Relaxed structures: Im-3m Ta(100) on Fm-3m TaN(100)

9 cells of Ta(100) on 10 of TaN(100), with [010] along [01-2]; the film is strained by −0.7% and −0.7% in the plane and +1.1% along its normal. The learned potential PET-MAD placed the film on the substrate, for up to three pairs of terminations. DFT then relaxed up to 6 Å on each side of the interface, with the rest of the substrate held and the rest of the film rigid, and the same atoms of each slab alone.

The interface (N60Ta123), relaxed in r2SCAN+rVV10:
183
Lattice="3.1032 9.3095 0 -9.3095 3.1032 0 0 0 38.4" pbc="T T F"
N -6.484 3.003 7.501
N -3.381 3.003 7.501
N -0.277 3.003 7.501
N -6.484 6.106 7.501
N -3.381 6.106 7.501
N -0.277 6.106 7.501
N -6.484 9.209 7.501
N -3.381 9.209 7.501
N -0.277 9.209 7.501
N 2.826 9.209 7.501
Ta -1.831 1.448 7.862
Ta -8.037 4.551 7.862
Ta -4.934 4.551 7.862
Ta -1.831 4.551 7.862
Ta 1.272 4.551 7.862
Ta -4.934 7.654 7.862
Ta -1.831 7.654 7.862
Ta 1.272 7.654 7.862
Ta -4.934 10.757 7.862
Ta -1.831 10.757 7.862
Ta -6.444 3.025 9.787
Ta -3.341 3.025 9.787
Ta -0.238 3.025 9.787
Ta -6.444 6.128 9.787
Ta -3.341 6.128 9.787
Ta -0.238 6.128 9.787
Ta -6.444 9.231 9.787
Ta -3.341 9.231 9.787
Ta -0.238 9.231 9.787
Ta 2.865 9.231 9.787
N -1.789 1.476 10.038
N -7.995 4.58 10.038
N -4.892 4.58 10.038
N -1.789 4.58 10.038
N 1.314 4.58 10.038
N -4.892 7.683 10.038
N -1.789 7.683 10.038
N 1.314 7.683 10.038
N -4.892 10.786 10.038
N -1.789 10.786 10.038
N -6.507 3.011 12.042
N -3.404 3.011 12.042
N -0.301 3.011 12.042
N -6.507 6.114 12.042
N -3.404 6.114 12.042
N -0.301 6.114 12.042
N -6.507 9.217 12.042
N -3.404 9.217 12.042
N -0.301 9.217 12.042
N 2.802 9.217 12.042
Ta -1.844 1.462 12.253
Ta -8.05 4.565 12.253
Ta -4.947 4.565 12.253
Ta -1.844 4.565 12.253
Ta 1.259 4.565 12.253
Ta -4.947 7.668 12.253
Ta -1.844 7.668 12.253
Ta 1.259 7.668 12.253
Ta -4.947 10.771 12.253
Ta -1.844 10.771 12.253
Ta -6.321 9.25 14.225
Ta -3.449 9.303 14.236
Ta -6.265 2.975 14.268
Ta -3.47 2.972 14.269
Ta -0.093 3.021 14.26
N -7.957 4.408 14.299
Ta -0.432 6.14 14.338
Ta -6.596 6.202 14.255
Ta 2.727 9.169 14.266
Ta -0.065 9.254 14.252
N -1.803 4.39 14.373
N -4.89 4.741 14.352
N 1.271 4.785 14.421
Ta -3.202 6.169 14.358
N -1.792 7.894 14.416
N -1.736 1.591 14.495
N 1.273 7.518 14.477
N -4.856 7.61 14.478
N -1.748 10.616 14.532
N -4.881 10.912 14.511
N -6.502 3.105 16.42
Ta -8.012 4.766 16.369
N -6.335 6.065 16.431
N -6.427 9.324 16.431
N 2.977 9.298 16.423
N -3.25 2.886 16.461
N -0.329 3.079 16.485
Ta -4.781 4.509 16.462
Ta -1.891 4.655 16.491
Ta -1.778 7.59 16.517
Ta 1.346 4.545 16.562
N -0.216 6.114 16.619
N -3.351 9.184 16.597
N -0.312 9.211 16.609
Ta -1.791 1.341 16.726
N -3.417 6.214 16.669
Ta -5.003 7.693 16.676
Ta 1.358 7.769 16.653
Ta -4.827 10.797 16.706
Ta -1.854 10.821 16.704
N -7.997 4.553 18.39
Ta -3.538 3.229 18.637
Ta -6.618 8.987 18.643
Ta -0.357 2.85 18.713
Ta -6.321 3.085 18.651
N 1.064 4.49 18.746
N -1.886 4.571 18.674
N -4.973 4.766 18.662
Ta -6.593 6.203 18.663
N -1.786 7.665 18.703
Ta 2.98 9.056 18.661
N 1.306 7.459 18.781
N -4.827 7.82 18.792
N -1.547 10.755 18.836
N -1.766 1.335 18.912
N -4.792 10.763 18.899
Ta -0.046 9.067 19.001
Ta -3.179 9.397 18.955
Ta -3.434 6.222 19.11
Ta -0.361 5.999 19.154
Ta -0.907 0.948 20.92
Ta -4.136 1.653 20.896
Ta 0.86 3.771 20.898
Ta -2.358 4.399 20.898
Ta -5.609 5.03 20.873
Ta 1.537 7.052 20.94
Ta -5.017 8.385 20.863
Ta -4.387 11.585 20.912
Ta -1.745 7.703 20.971
Ta -3.754 6.502 22.544
Ta -0.554 5.667 22.573
Ta 0.294 8.86 22.586
Ta -2.897 9.712 22.562
Ta -7.906 4.59 22.667
Ta -1.7 2.578 22.81
Ta -4.822 3.466 22.797
Ta -6.805 7.674 22.78
Ta -5.926 10.792 22.826
Ta -1.727 7.68 24.239
Ta -3.843 1.436 24.342
Ta 0.41 3.568 24.338
Ta -2.689 4.617 24.333
Ta -5.829 5.56 24.341
Ta 1.341 6.7 24.338
Ta -4.78 8.647 24.332
Ta -0.703 0.494 24.361
Ta -6.931 2.489 24.356
Ta -1.717 2.505 25.963
Ta -4.821 3.539 25.963
Ta -7.924 4.573 25.963
Ta -0.683 5.608 25.963
Ta -3.786 6.642 25.963
Ta -6.889 7.677 25.963
Ta 0.351 8.711 25.963
Ta -2.752 9.745 25.963
Ta -5.855 10.78 25.963
Ta -0.685 0.434 27.655
Ta -3.789 1.469 27.655
Ta -6.892 2.503 27.655
Ta 0.349 3.537 27.655
Ta -2.754 4.572 27.655
Ta -5.857 5.606 27.655
Ta 1.383 6.64 27.655
Ta -1.72 7.675 27.655
Ta -4.823 8.709 27.655
Ta -1.723 2.502 29.33
Ta -4.826 3.536 29.33
Ta -7.929 4.571 29.33
Ta -0.688 5.605 29.33
Ta -3.791 6.64 29.33
Ta -6.895 7.674 29.33
Ta 0.346 8.708 29.33
Ta -2.757 9.743 29.33
Ta -5.86 10.777 29.33
Ta -0.69 0.434 30.791
Ta -3.793 1.468 30.791
Ta -6.896 2.503 30.791
Ta 0.345 3.537 30.791
Ta -2.758 4.572 30.791
Ta -5.862 5.606 30.791
Ta 1.379 6.64 30.791
Ta -1.724 7.675 30.791
Ta -4.827 8.709 30.791

The strained slab of Im-3m Ta(100) alone (Ta63), relaxed in r2SCAN+rVV10:
63
Lattice="3.1032 9.3095 0 -9.3095 3.1032 0 0 0 23.04" pbc="T T F"
Ta -0.705 0.451 6.659
Ta -3.809 1.486 6.659
Ta -6.912 2.52 6.659
Ta 0.329 3.554 6.659
Ta -2.774 4.589 6.659
Ta -5.877 5.623 6.659
Ta 1.363 6.657 6.659
Ta -1.74 7.692 6.659
Ta -4.843 8.726 6.659
Ta -1.74 2.52 8.153
Ta -4.843 3.554 8.153
Ta -7.946 4.589 8.153
Ta -0.705 5.623 8.153
Ta -3.808 6.658 8.153
Ta -6.912 7.692 8.153
Ta 0.329 8.726 8.153
Ta -2.774 9.761 8.153
Ta -5.877 10.795 8.153
Ta -0.705 0.451 9.807
Ta -3.808 1.486 9.807
Ta -6.911 2.52 9.807
Ta 0.329 3.554 9.807
Ta -2.774 4.589 9.807
Ta -5.877 5.623 9.807
Ta 1.364 6.658 9.807
Ta -1.739 7.692 9.807
Ta -4.843 8.726 9.807
Ta -1.74 2.52 11.516
Ta -4.843 3.554 11.516
Ta -7.946 4.588 11.516
Ta -0.706 5.623 11.516
Ta -3.809 6.657 11.516
Ta -6.912 7.691 11.516
Ta 0.329 8.726 11.516
Ta -2.774 9.76 11.516
Ta -5.878 10.795 11.516
Ta -0.708 0.449 13.209
Ta -3.811 1.483 13.209
Ta -6.914 2.518 13.209
Ta 0.326 3.552 13.209
Ta -2.777 4.587 13.209
Ta -5.88 5.621 13.209
Ta 1.361 6.655 13.209
Ta -1.742 7.69 13.209
Ta -4.846 8.724 13.209
Ta -1.745 2.517 14.884
Ta -4.848 3.551 14.884
Ta -7.952 4.586 14.884
Ta -0.711 5.62 14.884
Ta -3.814 6.654 14.884
Ta -6.917 7.689 14.884
Ta 0.323 8.723 14.884
Ta -2.78 9.758 14.884
Ta -5.883 10.792 14.884
Ta -0.712 0.449 16.345
Ta -3.815 1.483 16.345
Ta -6.918 2.518 16.345
Ta 0.322 3.552 16.345
Ta -2.781 4.586 16.345
Ta -5.884 5.621 16.345
Ta 1.357 6.655 16.345
Ta -1.747 7.69 16.345
Ta -4.85 8.724 16.345
